Relaxed structures from a DFT study of interstitial H near the interface of Hf0.5Zr0.5O2/SiO2 on Si(001)

They can include metastable forms and reference structures, such as a clean host or a free molecule. Learned potentials proposed many of the starting structures, and made any amorphous part.

A periodic cell (H9Hf34O260Si244Zr32, charge +1), relaxed in HSE06:
579
Lattice="10.8885 10.8885 0 -10.8885 10.8885 0 1.0861 -0.355 38.0228" pbc="T T T"
O -2.562 8.114 0.229
O -8.03 13.614 0.173
O 2.858 13.615 0.172
O -2.561 19.003 0.231
Si -1.419 9.267 0.27
Si -6.853 14.738 0.295
Si 4.035 14.739 0.294
Si -1.418 20.156 0.272
Si 1.599 1.726 0.426
Si 2.014 7.055 0.38
Si -6.777 9.396 0.445
Si 4.114 9.394 0.441
Si 1.599 12.616 0.424
Si 2.014 17.946 0.381
Si -3.678 6.971 0.505
Si -3.677 17.86 0.506
Si -1.705 3.575 0.629
Si -3.377 12.687 0.585
Si 7.512 12.685 0.585
Si -1.705 14.465 0.629
Si 0.251 8.149 1.553
Si -8.058 10.947 1.64
Si 2.834 10.946 1.633
Si 0.251 19.039 1.558
Si 3.031 5.461 1.726
Si -2.401 10.906 1.722
Si 8.488 10.906 1.724
Si -5.212 13.671 1.671
Si 5.677 13.672 1.669
Si 3.032 16.351 1.725
Si -2.573 5.386 1.814
Si -5.247 8.193 1.757
Si 5.643 8.193 1.757
Si -2.572 16.276 1.816
Si 0.107 2.762 1.865
Si 0.107 13.651 1.863
Si -1.095 6.797 3.003
Si -9.359 9.537 3.015
Si 1.532 9.536 3.006
Si -6.612 12.271 2.992
Si 4.276 12.271 2.988
Si -1.095 17.686 3.007
Si 1.565 4.16 3.076
Si -6.543 6.803 3.134
Si 4.346 6.802 3.134
Si -3.849 9.574 3.055
Si 7.04 9.573 3.056
Si 1.564 15.049 3.074
Si -1.101 1.295 3.202
Si -3.961 4.11 3.168
Si -1.101 12.183 3.199
Si -3.961 14.999 3.17
Si -2.536 2.712 4.445
Si 0.217 5.491 4.446
Si -7.971 8.193 4.395
Si -2.478 8.168 4.377
Si 2.916 8.194 4.391
Si -5.253 10.918 4.392
Si 5.635 10.92 4.391
Si -7.956 13.633 4.389
Si -2.535 13.599 4.444
Si 2.933 13.633 4.385
Si 0.219 16.38 4.448
Si -2.478 19.057 4.381
Si -5.242 5.471 4.545
Si 5.646 5.471 4.547
Si -10.632 10.842 4.513
Si 0.261 10.839 4.501
Si -1.152 4.097 5.779
Si 4.256 4.086 5.814
Si -3.827 6.841 5.81
Si 1.572 6.849 5.784
Si 7.062 6.839 5.813
Si -6.597 9.547 5.769
Si -1.149 9.502 5.801
Si 4.289 9.548 5.765
Si -9.276 12.267 5.801
Si -3.903 12.256 5.787
Si 1.609 12.265 5.792
Si 6.984 12.257 5.787
Si -1.152 14.984 5.779
Si 4.254 14.974 5.812
Si 1.573 17.736 5.788
Si -1.154 20.389 5.811
Si 0.216 2.738 7.142
Si 2.911 5.479 7.143
Si -5.222 8.196 7.146
Si 5.663 8.199 7.144
Si -2.522 10.889 7.12
Si 8.358 10.894 7.129
Si -5.246 13.621 7.149
Si 0.218 13.622 7.138
Si 5.642 13.624 7.147
Si 2.915 16.365 7.146
Si -2.493 5.454 7.17
Si 0.209 8.162 7.169
Si -7.929 10.91 7.17
Si 2.956 10.913 7.163
Si -2.49 16.341 7.172
Si 0.214 19.051 7.173
Si -1.166 1.367 8.481
Si -3.885 4.089 8.504
Si 1.564 4.128 8.504
Si -6.589 6.815 8.499
Si -1.144 6.816 8.542
Si 4.3 6.814 8.495
Si -9.31 9.533 8.505
Si 1.572 9.537 8.498
Si -3.858 9.555 8.511
Si 7.017 9.553 8.519
Si -6.566 12.271 8.534
Si -1.172 12.259 8.479
Si 4.314 12.276 8.53
Si -3.883 14.974 8.506
Si 1.562 15.009 8.499
Si -1.137 17.699 8.542
Si 2.953 2.787 9.842
Si 0.169 10.872 9.829
Si 11.066 10.875 9.834
Si 2.96 13.683 9.847
Si -5.235 5.452 9.87
Si 0.201 5.455 9.901
Si 5.652 5.452 9.866
Si -7.929 8.187 9.867
Si -2.523 8.18 9.888
Si 2.951 8.191 9.861
Si 8.377 8.189 9.878
Si -5.185 10.918 9.886
Si 5.684 10.932 9.893
Si -2.534 13.601 9.868
Si 8.357 13.603 9.856
Si 0.216 16.336 9.898
Si 1.567 1.383 11.082
Si 1.548 12.283 11.069
Si -1.201 4.087 11.211
Si -3.899 6.822 11.233
Si 1.605 6.833 11.229
Si 7.002 6.825 11.208
Si -6.529 9.54 11.209
Si 4.351 9.518 11.222
Si -1.196 14.977 11.209
Si 1.594 17.714 11.227
Si 4.318 4.107 11.269
Si 9.718 9.543 11.268
Si -1.192 9.561 11.268
Si -3.849 12.254 11.307
Si 7.043 12.255 11.294
Si 4.323 15.001 11.284
Si 0.179 2.657 12.443
Si -7.916 10.979 12.413
Si 2.96 11.032 12.432
Si 0.185 13.553 12.458
Si -2.551 5.466 12.583
Si 2.967 5.511 12.614
Si -5.205 8.187 12.645
Si 0.169 8.175 12.602
Si 5.712 8.186 12.637
Si -2.544 16.368 12.573
Si 2.976 16.416 12.619
Si 0.23 19.069 12.585
Si -2.555 10.848 12.734
Si 8.348 10.858 12.7
Si -5.218 13.623 12.664
Si 5.704 13.634 12.66
Si 1.847 9.425 13.632
Si 1.535 4.042 13.722
Si 1.544 14.942 13.721
Si -9.215 9.611 13.754
Si -6.607 12.207 13.942
Si -1.077 12.208 13.941
Si 4.32 12.222 13.944
Si 9.794 12.217 13.941
Si -1.151 17.713 13.934
Si -1.169 6.802 13.964
Si 4.285 6.912 14.022
Si -3.887 15.037 14.003
Si 7.02 15.023 14.047
Si -6.63 6.932 14.066
Si -3.889 9.478 14.172
Si 7.033 9.483 14.155
Si 2.628 2.522 15.086
Si 0.056 5.173 15.088
Si 2.652 13.419 15.067
Si 0.043 16.072 15.07
Si 0.567 0.187 15.176
Si -2.161 2.968 15.205
Si -7.608 8.785 15.234
Si -5.79 10.411 15.249
Si 5.145 10.421 15.244
Si -2.195 13.879 15.167
Si -5.035 5.776 15.337
Si 5.868 5.771 15.339
Si 3.375 8.753 15.272
Si -2.652 7.854 15.489
Si 8.258 7.851 15.48
O 1.678 12.188 15.518
O 1.566 1.4 15.607
O -1.053 14.966 15.647
O -1.04 4.08 15.678
O -3.824 6.77 15.793
O 7.068 6.779 15.775
Si 0.209 11.587 15.848
H 0.841 5.807 16.167
H 0.82 16.691 16.164
O 0.5 10.034 16.284
O 3.044 3.334 16.425
O 3.029 14.226 16.42
O -2.79 13.133 16.491
O 8.164 13.09 16.529
H -5.506 10.84 16.647
H 5.411 10.845 16.647
O 0.326 21.145 16.573
O 5.128 5.41 16.737
O 2.606 8.555 16.721
O 5.114 16.297 16.737
O 2.5 19.555 16.698
O -1.968 8.124 16.963
H -0.349 12.263 17.034
O -1.969 19.007 16.96
Si 1.358 9.297 17.477
Si 1.298 20.267 17.553
O 6.458 14.438 17.909
Si 2.569 3.401 17.973
O -0.858 5.934 17.988
Si -3.054 13.627 18.014
Si 7.848 13.617 18.029
Si 2.569 14.299 17.971
O -4.451 14.437 17.953
O -0.858 16.834 17.992
O 1.049 3.999 18.077
O 1.05 14.901 18.074
Si 5.307 15.545 18.147
Si 5.293 4.667 18.158
Si -1.086 7.521 18.2
O 0.366 8.243 18.181
Si -1.095 18.422 18.212
O 0.346 19.153 18.231
O -1.683 3.503 18.498
O -1.685 14.397 18.463
O 3.797 4.245 18.641
O 1.949 10.307 18.587
O -8.238 12.814 18.596
O 2.624 12.815 18.573
O 3.813 15.112 18.641
Si -0.408 15.412 18.645
Si -0.402 4.515 18.652
O -8.907 10.282 18.703
O -3.401 12.391 18.965
O 7.453 12.407 18.993
O -4.952 5.578 19.314
O 5.92 5.596 19.321
Si 2.04 11.649 19.51
O -1.837 7.78 19.633
Si -8.828 11.665 19.55
O -1.867 18.661 19.64
O 0.551 1.258 19.918
O 0.53 12.112 19.892
O -4.254 10.107 19.992
O 6.642 10.102 20.002
O -0.18 4.762 20.22
O -0.193 15.638 20.216
Si -3.377 11.458 20.276
Si 7.518 11.454 20.285
O -1.79 11.142 20.487
O 9.11 11.157 20.471
Si -4.513 5.222 20.837
O 2.909 11.466 20.848
Si -4.518 16.114 20.838
O -7.959 11.502 20.892
Si -0.514 1.037 21.088
O -3.066 4.578 21.111
Si -0.519 11.914 21.083
O -3.072 15.463 21.101
Si -1.678 8.019 21.238
Si -1.684 18.905 21.241
Hf -4.896 8.826 21.329
Hf 5.994 8.824 21.34
O -4.528 6.697 21.524
O 6.364 6.697 21.532
O -5.611 15.08 21.476
O 5.283 15.075 21.471
O -0.501 8.97 21.609
O -0.502 19.852 21.603
O 3.254 5.784 21.72
O -3.842 12.137 21.654
O 7.062 12.122 21.671
O 3.259 16.671 21.712
Zr -1.167 4.489 21.849
Zr -1.176 15.373 21.848
O -0.861 2.429 21.913
O -6.739 8.258 21.932
O 4.147 8.257 21.92
O -0.859 13.311 21.899
O -3.026 8.599 22.036
O -1.56 6.615 22.09
O 7.864 8.6 22.052
O -1.563 17.499 22.092
O 2.856 3.174 22.212
Si 3.891 4.394 22.246
O 1.558 7.714 22.198
O 2.861 14.053 22.177
Si 3.891 15.276 22.232
O 1.559 18.598 22.199
Si 3.024 7.211 22.424
O 0.142 11.186 22.371
O 11.016 11.183 22.378
Si 3.025 18.095 22.423
O -5.46 10.279 22.618
O 5.417 10.282 22.621
Hf -7.753 11.955 22.809
Hf 3.132 11.952 22.767
O 0.395 4.81 23.186
Zr 0.697 9.248 23.163
O 0.393 15.689 23.18
Zr 0.696 20.135 23.16
O -8.3 9.99 23.31
O 2.591 9.998 23.303
Zr -3.303 6.662 23.368
Zr -3.303 17.554 23.374
Hf -4.306 11.77 23.56
Hf 6.578 11.765 23.568
O -6.003 12.836 23.607
O 4.871 12.822 23.599
O 1.597 12.73 23.746
O 1.584 1.843 23.758
O 3.844 4.621 23.9
O -4.422 5.041 23.865
O 3.841 15.495 23.887
O -4.42 15.934 23.87
Hf -0.456 1.569 23.987
O -2.034 4.899 23.969
Hf -0.449 12.459 23.979
O -2.476 12.89 24.027
O 8.407 12.891 24.038
O -2.033 15.785 23.969
O 3.348 7.233 24.093
O -5.009 7.632 24.097
O 5.878 7.638 24.097
O 3.35 18.109 24.091
Hf 1.846 3.849 24.224
Zr -6.447 9.221 24.172
Zr 4.436 9.23 24.182
Hf 1.846 14.735 24.219
O 0.582 7.851 24.72
O 0.584 18.737 24.717
Zr -0.462 6.044 24.785
O -2.163 7.466 24.831
O -0.252 10.661 24.793
O 10.633 10.657 24.797
Zr -0.46 16.931 24.783
O -2.16 18.356 24.835
O -4.65 10.188 24.937
O 6.242 10.183 24.94
Hf 5.04 5.949 25.041
Hf 5.037 16.829 25.036
O -7.181 11.234 25.119
O 3.711 11.219 25.133
Zr -3.382 14.528 25.071
Zr 7.504 14.528 25.071
O 0.113 3.086 25.308
O 0.117 13.968 25.303
O 1.386 5.5 25.498
O 1.388 16.385 25.492
O -4.313 12.6 25.559
O 6.565 12.6 25.558
Zr -6.35 13.104 25.77
Zr 4.529 13.097 25.762
O 2.706 3.027 25.946
O 2.701 13.917 25.945
O -5.303 14.932 25.979
O 5.579 14.928 25.976
Hf 2.149 7.334 26.072
O -7.188 8.787 26.076
O 3.703 8.784 26.088
Hf 2.151 18.222 26.068
O -4.185 6.285 26.372
O 6.705 6.288 26.376
O 3.759 6.059 26.569
O -2.261 9.768 26.581
O 8.626 9.769 26.586
O 3.76 16.947 26.567
O -1.101 6.013 26.659
O -1.096 16.901 26.658
Hf -2.584 7.595 26.841
Hf 8.307 7.595 26.844
Hf -0.352 10.458 26.843
Hf 10.536 10.457 26.844
Zr 6.83 10.65 26.814
Zr -4.056 10.652 26.809
O 1.466 0.794 26.926
O 1.271 9.136 26.937
O 1.467 11.682 26.927
O 1.272 20.024 26.934
O -2.905 3.763 26.968
Zr -7.864 10.486 26.97
Zr 3.025 10.484 26.98
O -2.901 14.652 26.967
O -0.946 1.484 27.121
O -0.946 12.373 27.121
Hf 0.929 2.732 27.214
Hf 0.93 13.62 27.215
O -6.177 11.795 27.394
O 4.708 11.803 27.399
O -4.359 8.819 27.624
O 6.529 8.817 27.627
Zr -4.391 4.942 27.949
Zr -4.389 15.827 27.949
O 1.897 6.888 28.111
O -0.926 7.929 28.105
O 1.896 17.775 28.107
O -0.923 18.818 28.104
O -3.616 12.047 28.229
O 7.272 12.047 28.229
O -0.5 3.936 28.264
O -0.499 14.823 28.264
O 2.247 3.776 28.391
O 2.248 14.663 28.391
Hf -2.013 13.409 28.457
Hf 8.875 13.41 28.457
O -5.974 14.563 28.51
O 4.913 14.571 28.515
Zr 3.356 5.485 28.561
O -2.865 6.187 28.603
Zr 3.356 16.374 28.561
O -2.861 17.074 28.603
Hf -0.933 5.876 28.822
Hf -0.929 16.765 28.822
O -5.683 6.42 28.911
O 5.207 6.415 28.913
O -0.274 10.342 28.931
O 10.617 10.341 28.933
O -8.115 9.715 28.95
O 2.768 9.714 28.959
Zr 0.819 8.525 29.055
Zr 0.823 19.414 29.053
Zr -5.281 12.787 29.265
Zr 5.605 12.792 29.262
O 0.913 1.878 29.44
O 0.913 12.767 29.44
Hf -5.108 8.347 29.462
Hf 5.782 8.343 29.463
O -3.591 14.365 29.479
O 7.296 14.365 29.478
O -5.482 10.476 29.7
O 5.407 10.472 29.695
O -7.149 12.4 29.962
O 3.741 12.401 29.965
O 0.179 6.944 30.196
O 0.182 17.834 30.195
Hf 2.357 2.97 30.281
O -1.638 12.767 30.341
O 9.25 12.767 30.34
Hf 2.357 13.859 30.282
O 2.903 5.101 30.447
O 2.901 15.991 30.446
O -3.506 8.225 30.463
O 7.384 8.223 30.463
Hf -7.275 10.372 30.59
Hf 3.619 10.372 30.593
Zr -0.005 11.384 30.659
Zr 10.884 11.385 30.658
O -1.337 4.664 30.83
O -1.335 15.554 30.829
O -6.46 8.491 30.976
O 4.432 8.49 30.979
O 0.889 9.368 30.969
O 0.9 20.257 30.967
O -5.04 13.403 31.33
O 5.849 13.402 31.329
Zr -2.967 14.146 31.485
Zr 7.92 14.145 31.485
O 1.972 0.863 31.681
O 1.062 3.696 31.734
O 1.971 11.75 31.68
O 1.063 14.584 31.735
Si -0.301 4.507 32.047
Si -3.167 8.429 32.025
Si 7.724 8.428 32.025
Si -0.3 15.397 32.047
O 3.508 3.386 32.146
O 3.509 14.275 32.145
O -3.801 4.952 32.179
Hf 0.278 7.87 32.226
O -3.799 15.841 32.18
Hf 0.283 18.761 32.224
O 2.41 7.221 32.34
O -1.708 7.87 32.284
O 2.412 18.11 32.341
O -1.704 18.761 32.282
O -3.41 9.975 32.401
O 7.479 9.975 32.399
O -1.001 11.02 32.375
O 9.889 11.018 32.374
Zr 2.52 5.192 32.552
Si -6.055 13.497 32.602
Si 4.834 13.496 32.601
Zr 2.523 16.081 32.552
O 0.351 5.823 32.701
O -3.072 12.617 32.722
O 7.817 12.616 32.722
O 0.352 16.713 32.7
O -7.661 9.853 32.773
O 3.226 9.852 32.773
O -4.365 7.616 32.856
O 6.528 7.616 32.856
Hf -6.814 7.969 33.036
Hf 4.073 7.967 33.037
Si -2.472 11.156 33.018
Si 8.417 11.155 33.017
O -6.62 12.019 32.984
O 4.267 12.018 32.981
O 4.754 16.863 33.05
O 4.756 5.975 33.05
Si -8.128 11.374 33.072
Si 2.758 11.373 33.072
O -1.094 3.604 33.172
Si -4.489 5.967 33.194
Si 6.401 5.968 33.194
O -1.094 14.494 33.172
O -5.457 14.212 33.94
O 5.432 14.21 33.939
O 0.308 8.719 34.021
O 0.309 19.609 34.021
O 1.938 0.791 34.394
O 1.937 11.68 34.394
O 2.45 5.242 34.508
O 2.451 16.131 34.509
O -3.682 5.859 34.606
O -2.625 10.974 34.64
O 8.264 10.973 34.639
O -3.681 16.747 34.607
Si -0.884 3.447 34.827
Si -0.884 14.336 34.826
O 3.431 7.653 34.902
O 3.433 18.542 34.901
O 0.637 2.888 35.184
O 0.637 13.778 35.183
O -1.61 7.468 35.349
O -1.61 18.358 35.35
O 3.495 2.539 35.434
O -1.243 4.914 35.39
O -2.074 13.403 35.352
O 3.495 13.427 35.433
O 8.815 13.402 35.353
O -1.241 15.804 35.39
Si 1.969 1.951 35.535
Si 2.464 6.495 35.529
Si -0.121 8.15 35.455
Si 1.969 12.84 35.534
Si -5.77 13.691 35.467
Si 5.119 13.69 35.466
Si 2.466 17.384 35.529
Si -0.12 19.039 35.455
Si -2.387 6.067 35.573
O -4.674 12.479 35.613
O 6.215 12.478 35.613
Si -2.385 16.956 35.574
Si -3.064 12.15 35.654
Si 7.825 12.148 35.654
O 0.959 7.01 35.833
O 0.96 17.9 35.832
O -0.078 9.23 36.701
O -5.449 14.691 36.718
O 5.44 14.691 36.717
O -0.077 20.119 36.702
O 1.886 1.256 36.999
O 2.894 5.924 36.992
O 1.885 12.146 36.998
O 2.894 16.815 36.993
O -3.009 6.007 37.073
O -3.007 16.895 37.074
O -2.73 11.699 37.16
O 8.16 11.697 37.16
H -0.139 3.646 37.323
H -5.045 9.621 37.261
H 5.847 9.613 37.255
H -0.141 14.538 37.323
O -6.777 7.914 37.996
O 4.114 7.911 37.995
